Relaxed surfaces of Ba3SrO8 (P2/c)

Miller indices refer to the conventional cell with roughly a = 13.3 Å, b = 3.8 Å, c = 7.6 Å, beta = 90.4°. A slab's termination, or an adsorbate's site, needn't be the most stable one. Unless it was free, the lattice is the bulk crystal's, which may come from another functional.

A (100) slab (6 Ba, 16 O and 2 Sr atoms), relaxed in r2SCAN+rVV10 with the first 12 atoms held:
24
Lattice="3.7982 0 0 0 7.5551 0 0 0 27.1597" pbc="T T F"
O 3.796 1.791 11.335
O 0.002 5.568 11.335
Ba 1.904 3.675 12.048
Ba 1.894 7.452 12.048
O 0.004 1.786 12.813
O 3.794 5.564 12.813
O 1.551 0.141 14.703
O 2.247 3.919 14.703
Sr 3.445 1.74 15.298
Sr 0.354 5.517 15.298
O 1.551 3.338 15.892
O 2.247 7.116 15.892
O 1.899 3.677 7.894
O 1.899 7.455 7.894
Ba 0 1.788 8.67
Ba 0 5.565 8.67
O 1.9 3.676 9.384
O 1.899 7.454 9.384
O 3.798 1.691 17.764
O 0.001 5.468 17.764
Ba 1.891 3.582 18.518
Ba 1.907 7.359 18.518
O 0.003 1.689 19.25
O 3.795 5.466 19.25

A (012) slab (24 Ba, 64 O and 8 Sr atoms), relaxed in r2SCAN+rVV10:
96
Lattice="10.7138 0 0 -0.07 13.3154 0 0 0 24.7309" pbc="T T F"
O 1.31 7.227 7.926
Sr 9.59 6.623 8.315
Ba 6.568 9.835 8.346
Ba 1.245 9.886 8.341
O 1.31 0.707 8.395
O 6.668 0.719 8.402
O 4.012 2.696 8.379
O 9.352 2.663 8.394
Ba 1.322 3.336 8.402
Ba 6.684 3.42 8.365
O 9.409 4.143 8.431
O 3.973 4.179 8.421
O 7.162 6.046 8.365
O 6.19 7.18 8.433
O 9.259 9.077 8.378
O 3.908 10.612 8.377
O 9.264 10.559 8.351
O 1.234 12.541 8.395
O 6.597 12.547 8.397
Ba 3.928 13.289 8.391
Ba 9.259 13.274 8.386
O 3.9 9.136 8.456
Sr 3.721 6.663 8.644
O 1.25 6.037 8.836
O 9.355 7.235 10.67
Sr 6.859 6.62 10.786
O 3.973 0.714 11.006
O 9.341 0.695 11
O 1.31 2.649 11
O 6.662 2.655 10.998
Ba 3.993 3.373 11.029
Ba 9.331 3.351 11.043
O 1.31 4.127 11.007
O 6.654 4.132 11.009
O 4.384 6.029 11
O 1.228 9.098 10.959
O 6.583 9.111 10.977
Ba 3.903 9.894 11.025
Ba 9.262 9.881 11.004
O 1.22 10.577 10.972
O 6.584 10.589 10.966
O 9.264 12.532 10.997
O 3.911 12.55 11.003
Ba 1.23 13.266 11.016
Ba 6.587 13.281 11.012
O 3.491 7.225 11.07
Sr 1.036 6.61 11.293
O 9.272 5.981 11.467
O 6.641 7.249 13.264
Sr 4.163 6.62 13.437
O 1.289 0.68 13.728
O 6.649 0.698 13.734
Ba 1.296 3.337 13.706
Ba 6.651 3.349 13.726
O 1.708 6.006 13.661
O 0.816 7.202 13.731
O 3.889 9.103 13.723
O 9.259 9.098 13.722
Ba 1.207 9.858 13.702
Ba 6.582 9.88 13.687
O 3.89 10.581 13.731
O 9.251 10.575 13.733
O 1.226 12.517 13.725
O 6.572 12.535 13.731
Ba 3.899 13.28 13.715
Ba 9.256 13.265 13.719
O 9.329 2.641 13.765
O 3.979 2.654 13.759
O 3.971 4.132 13.772
O 9.33 4.119 13.754
Sr 9.054 6.61 13.944
O 6.557 5.995 14.061
O 3.949 7.194 15.895
Sr 1.479 6.567 16.087
O 3.965 0.69 16.336
O 9.316 0.684 16.334
O 1.299 4.095 16.275
O 9.723 6.051 16.298
O 1.227 9.052 16.31
O 6.504 9.088 16.3
Ba 3.877 9.894 16.329
O 6.56 10.567 16.337
O 3.889 12.524 16.336
O 9.245 12.512 16.329
Ba 1.201 13.257 16.339
Ba 6.583 13.272 16.345
O 1.291 2.618 16.354
O 6.649 2.671 16.38
Ba 3.954 3.344 16.39
Ba 9.345 3.395 16.385
O 6.654 4.153 16.352
Sr 6.323 6.608 16.416
O 8.751 7.185 16.365
Ba 9.229 9.81 16.366
O 1.187 10.534 16.352
O 3.889 6.003 16.804

A (100) slab (12 Ba, 32 O and 4 Sr atoms), relaxed in r2SCAN+rVV10 with the first 26 atoms held:
48
Lattice="3.7982 0 0 0 7.5551 0 0 0 40.4749" pbc="T T F"
O 0.004 1.786 12.813
O 3.794 5.564 12.813
O 1.551 0.141 14.703
O 2.247 3.919 14.703
Sr 3.445 1.74 15.298
Sr 0.354 5.517 15.298
O 1.551 3.338 15.892
O 2.247 7.116 15.892
O 0.004 1.694 17.782
O 3.794 5.471 17.782
Ba 1.894 3.582 18.547
Ba 1.904 7.36 18.547
O 3.796 1.689 19.26
O 0.002 5.466 19.26
O 1.9 3.579 21.215
O 1.898 7.356 21.215
Ba 0 1.69 21.955
Ba 0 5.468 21.955
O 1.898 3.579 22.695
O 1.9 7.357 22.695
O 3.796 1.692 24.651
O 0.002 5.469 24.651
Ba 1.904 3.575 25.363
Ba 1.894 7.353 25.363
O 0.004 1.687 26.129
O 3.794 5.464 26.129
O 1.9 3.677 7.893
O 1.899 7.455 7.893
Ba 0 1.788 8.67
Ba 0 5.566 8.67
O 1.899 3.677 9.383
O 1.899 7.455 9.383
O 3.796 1.791 11.337
O 0.002 5.569 11.337
Ba 1.904 3.675 12.044
Ba 1.894 7.453 12.044
O 1.549 0.039 28.023
O 2.249 3.817 28.023
Sr 3.445 1.636 28.613
Sr 0.353 5.413 28.613
O 1.552 3.232 29.208
O 2.247 7.01 29.208
O 0 1.582 31.079
O 0 5.36 31.079
Ba 1.891 3.472 31.835
Ba 1.907 7.25 31.835
O 0.002 1.578 32.566
O 3.796 5.355 32.566
